Relaxed structures: Pm-3m TiTc(100) on Fm-3m Cu(100)

5 cells of TiTc(100) on 8 of Cu(100), with [02-1] along [001]; the film is strained by +3.4% and +3.4% in the plane and −2.1% along its normal. The learned potential PET-MAD placed the film on the substrate, for up to three pairs of terminations. DFT then relaxed up to 6 Å on each side of the interface, with the rest of the substrate held and the rest of the film rigid, and the same atoms of each slab alone.

The interface (56 Cu, 20 Tc and 20 Ti atoms), relaxed in r2SCAN+rVV10:
96
Lattice="5.0479 5.0479 0 -5.0479 5.0479 0 0 0 36" pbc="T T F"
Cu 0 2.523 6.575
Cu -2.524 5.047 6.575
Cu 0 5.047 6.575
Cu 2.524 5.047 6.575
Cu -2.524 7.571 6.575
Cu 0 7.571 6.575
Cu 2.524 7.571 6.575
Cu 0 10.095 6.575
Cu 1.261 1.261 8.293
Cu -1.263 3.784 8.293
Cu 1.261 3.784 8.293
Cu 3.785 3.785 8.293
Cu -1.263 6.308 8.293
Cu 1.261 6.308 8.293
Cu 3.785 6.308 8.293
Cu 1.261 8.832 8.293
Cu 0.001 0.001 10.071
Cu -2.523 2.525 10.071
Cu 0.001 2.525 10.071
Cu 2.525 2.525 10.071
Cu -2.523 5.049 10.071
Cu 0.001 5.049 10.071
Cu 2.525 5.049 10.071
Cu 0.001 7.573 10.071
Cu -1.262 1.262 11.825
Cu 1.262 1.262 11.825
Cu -3.786 3.786 11.825
Cu -1.262 3.786 11.825
Cu 1.262 3.786 11.825
Cu 3.786 3.786 11.825
Cu -1.262 6.31 11.825
Cu 1.262 6.31 11.825
Cu -2.52 2.531 13.582
Cu 0.004 2.531 13.586
Cu 0.002 5.045 13.579
Cu 2.539 5.036 13.579
Cu -2.535 5.059 13.578
Cu 5.04 5.052 13.579
Cu -2.521 7.559 13.589
Cu -0.008 7.561 13.585
Cu -1.239 1.269 15.347
Cu -3.811 3.814 15.325
Cu -1.273 3.828 15.343
Cu 1.275 6.282 15.305
Cu 1.25 1.256 15.386
Cu 1.279 3.772 15.355
Cu -1.278 6.276 15.38
Cu -1.255 8.813 15.367
Cu -2.578 2.582 17.016
Cu -0.059 2.611 17.096
Cu 2.569 5.08 17.091
Cu -2.517 7.518 17.141
Cu 0.068 7.486 17.055
Cu -2.614 4.995 17.23
Cu 0.077 5.018 17.168
Cu -0.019 10.075 17.211
Tc 3.413 6.676 19.041
Tc 0.923 1.529 19.126
Tc 1.661 3.923 19.137
Tc -1.227 5.98 19.091
Tc -0.912 8.431 19.092
Ti -3.288 4.356 20.508
Ti 0.811 6.345 20.544
Ti -0.345 3.359 20.658
Ti 3.801 5.273 20.828
Ti -2.325 7.343 20.903
Tc -2.297 2.308 22.024
Tc 0.757 1.263 22.143
Tc 1.691 4.316 22.148
Tc -1.278 5.31 22.082
Tc -0.192 8.335 22.098
Ti -0.286 3.302 23.639
Ti -3.288 4.295 23.614
Ti 0.761 6.333 23.611
Ti 3.786 5.311 23.682
Ti -2.274 7.314 23.712
Tc 0.747 1.273 25.161
Tc -2.281 2.283 25.161
Tc 1.757 4.302 25.161
Tc -1.272 5.311 25.161
Tc -0.262 8.34 25.161
Ti -0.259 3.293 26.612
Ti -3.288 4.303 26.612
Ti 3.779 5.312 26.612
Ti 0.751 6.322 26.612
Ti -2.278 7.332 26.612
Tc 0.75 1.272 28.262
Tc -2.279 2.281 28.262
Tc 1.76 4.3 28.262
Tc -1.269 5.31 28.262
Tc -0.259 8.339 28.262
Ti -0.257 3.288 29.492
Ti -3.285 4.297 29.492
Ti 3.782 5.307 29.492
Ti 0.753 6.316 29.492
Ti -2.276 7.326 29.492

The strained slab of Pm-3m TiTc(100) alone (20 Tc and 20 Ti atoms), relaxed in r2SCAN+rVV10:
40
Lattice="5.0479 5.0479 0 -5.0479 5.0479 0 0 0 24" pbc="T T F"
Tc 1.101 1.596 6.906
Tc -2.252 2.258 6.927
Tc 1.936 3.844 6.892
Tc -1.471 5.739 6.905
Tc -0.634 7.993 6.892
Ti -0.358 3.293 8.291
Ti -3.284 4.217 8.269
Ti 3.771 5.375 8.267
Ti 0.849 6.301 8.281
Ti -2.272 7.324 8.633
Tc 0.713 1.255 9.8
Tc 1.746 4.317 9.8
Tc -1.259 5.277 9.799
Tc 2.769 7.319 9.834
Tc -0.213 8.338 9.8
Ti -0.27 3.282 11.322
Ti -3.293 4.284 11.311
Ti 3.781 5.307 11.31
Ti 0.76 6.312 11.319
Ti -2.282 7.319 11.415
Tc 0.752 1.262 12.849
Tc 1.762 4.29 12.849
Tc -1.267 5.3 12.849
Tc 2.771 7.319 12.849
Tc -0.258 8.329 12.849
Ti -0.255 3.282 14.3
Ti -3.283 4.291 14.3
Ti 3.784 5.301 14.3
Ti 0.755 6.31 14.3
Ti -2.274 7.32 14.3
Tc 0.755 1.26 15.95
Tc 1.764 4.289 15.95
Tc -1.264 5.298 15.95
Tc 2.774 7.317 15.95
Tc -0.255 8.327 15.95
Ti -0.252 3.276 17.18
Ti -3.281 4.285 17.18
Ti 3.786 5.295 17.18
Ti 0.758 6.305 17.18
Ti -2.271 7.314 17.18

The interface (56 Cu, 20 Tc and 20 Ti atoms), relaxed in r2SCAN+rVV10:
96
Lattice="5.0479 5.0479 0 -5.0479 5.0479 0 0 0 35.84" pbc="T T F"
Cu 0 2.523 6.506
Cu -2.524 5.047 6.506
Cu 0 5.047 6.506
Cu 2.524 5.047 6.506
Cu -2.524 7.571 6.506
Cu 0 7.571 6.506
Cu 2.524 7.571 6.506
Cu 0 10.095 6.506
Cu 1.261 1.261 8.224
Cu -1.263 3.784 8.224
Cu 1.261 3.784 8.224
Cu 3.785 3.785 8.224
Cu -1.263 6.308 8.224
Cu 1.261 6.308 8.224
Cu 3.785 6.308 8.224
Cu 1.261 8.832 8.224
Cu 0.001 0.001 10.002
Cu -2.523 2.525 10.002
Cu 0.001 2.525 10.002
Cu 2.525 2.525 10.002
Cu -2.523 5.049 10.002
Cu 0.001 5.049 10.002
Cu 2.525 5.049 10.002
Cu 0.001 7.573 10.002
Cu -1.262 1.262 11.756
Cu 1.262 1.262 11.756
Cu -3.786 3.786 11.756
Cu -1.262 3.786 11.756
Cu 1.262 3.786 11.756
Cu 3.786 3.786 11.756
Cu -1.262 6.31 11.756
Cu 1.262 6.31 11.756
Cu -2.502 2.542 13.525
Cu -0.018 2.543 13.516
Cu 2.497 2.501 13.526
Cu -2.507 5.019 13.525
Cu -0.025 5.032 13.516
Cu -5.016 5.065 13.52
Cu 2.504 5.078 13.526
Cu 0.02 7.542 13.521
Cu -1.25 8.833 15.124
Cu -1.221 1.382 15.28
Cu -3.666 3.745 15.299
Cu 1.138 3.817 15.263
Cu -1.292 6.186 15.283
Cu -3.782 6.287 15.325
Cu 1.253 6.313 15.329
Cu -1.264 3.781 15.794
Cu 2.454 2.691 16.826
Cu 2.691 5.108 16.832
Cu -0.177 7.509 16.872
Cu 0.055 9.922 16.873
Cu -0.122 2.137 17.424
Cu 0.414 4.815 17.444
Cu -2.265 5.447 17.483
Cu 2.156 7.706 17.459
Ti 1.832 2.764 19.175
Ti -1.202 3.734 19.169
Ti -4.202 4.668 19.175
Ti 2.921 5.755 19.17
Ti -0.221 6.739 19.183
Tc -0.162 1.711 20.489
Tc 0.829 4.748 20.49
Tc -2.213 5.738 20.496
Tc 1.849 7.746 20.495
Tc -1.184 8.77 20.538
Ti 1.834 2.714 22.081
Ti -1.186 3.723 22.089
Ti -4.208 4.733 22.085
Ti 2.852 5.749 22.081
Ti -0.177 6.744 22.086
Tc -0.177 1.703 23.563
Tc 0.833 4.733 23.564
Tc -2.197 5.743 23.566
Tc 1.841 7.761 23.566
Tc -1.187 8.771 23.571
Ti 1.841 2.714 25.061
Ti -1.187 3.724 25.061
Ti -4.216 4.733 25.061
Ti 2.851 5.743 25.061
Ti -0.178 6.752 25.061
Tc -0.175 1.707 26.593
Tc 0.835 4.736 26.593
Tc -2.194 5.745 26.593
Tc 1.845 7.765 26.593
Tc -1.184 8.774 26.593
Ti 1.846 2.716 28.128
Ti -1.183 3.726 28.128
Ti -4.211 4.735 28.128
Ti 2.856 5.745 28.128
Ti -0.173 6.754 28.128
Tc -0.175 1.707 29.351
Tc 0.835 4.735 29.351
Tc -2.194 5.745 29.351
Tc 1.844 7.764 29.351
Tc -1.184 8.774 29.351

The strained slab of Pm-3m TiTc(100) alone (20 Tc and 20 Ti atoms), relaxed in r2SCAN+rVV10:
40
Lattice="5.0479 5.0479 0 -5.0479 5.0479 0 0 0 24" pbc="T T F"
Ti 1.85 2.709 6.923
Ti -1.177 3.719 6.923
Ti -4.207 4.727 6.923
Ti 2.861 5.738 6.923
Ti -0.169 6.747 6.924
Tc -0.171 1.702 8.186
Tc 0.839 4.731 8.186
Tc -2.19 5.74 8.186
Tc 1.848 7.76 8.186
Tc -1.18 8.769 8.186
Ti 1.848 2.713 9.824
Ti -1.181 3.723 9.824
Ti -4.21 4.732 9.824
Ti 2.857 5.742 9.824
Ti -0.172 6.752 9.824
Tc -0.172 1.703 11.272
Tc 0.837 4.732 11.272
Tc -2.192 5.742 11.272
Tc 1.847 7.761 11.271
Tc -1.182 8.77 11.272
Ti 1.846 2.712 12.78
Ti -1.183 3.722 12.78
Ti -4.212 4.732 12.78
Ti 2.856 5.741 12.78
Ti -0.173 6.751 12.78
Tc -0.17 1.706 14.312
Tc 0.839 4.734 14.312
Tc -2.189 5.744 14.312
Tc 1.849 7.763 14.312
Tc -1.18 8.773 14.312
Ti 1.85 2.715 15.847
Ti -1.178 3.724 15.847
Ti -4.207 4.734 15.847
Ti 2.86 5.743 15.847
Ti -0.169 6.753 15.847
Tc -0.171 1.705 17.07
Tc 0.839 4.734 17.07
Tc -2.19 5.744 17.07
Tc 1.849 7.763 17.07
Tc -1.18 8.772 17.07
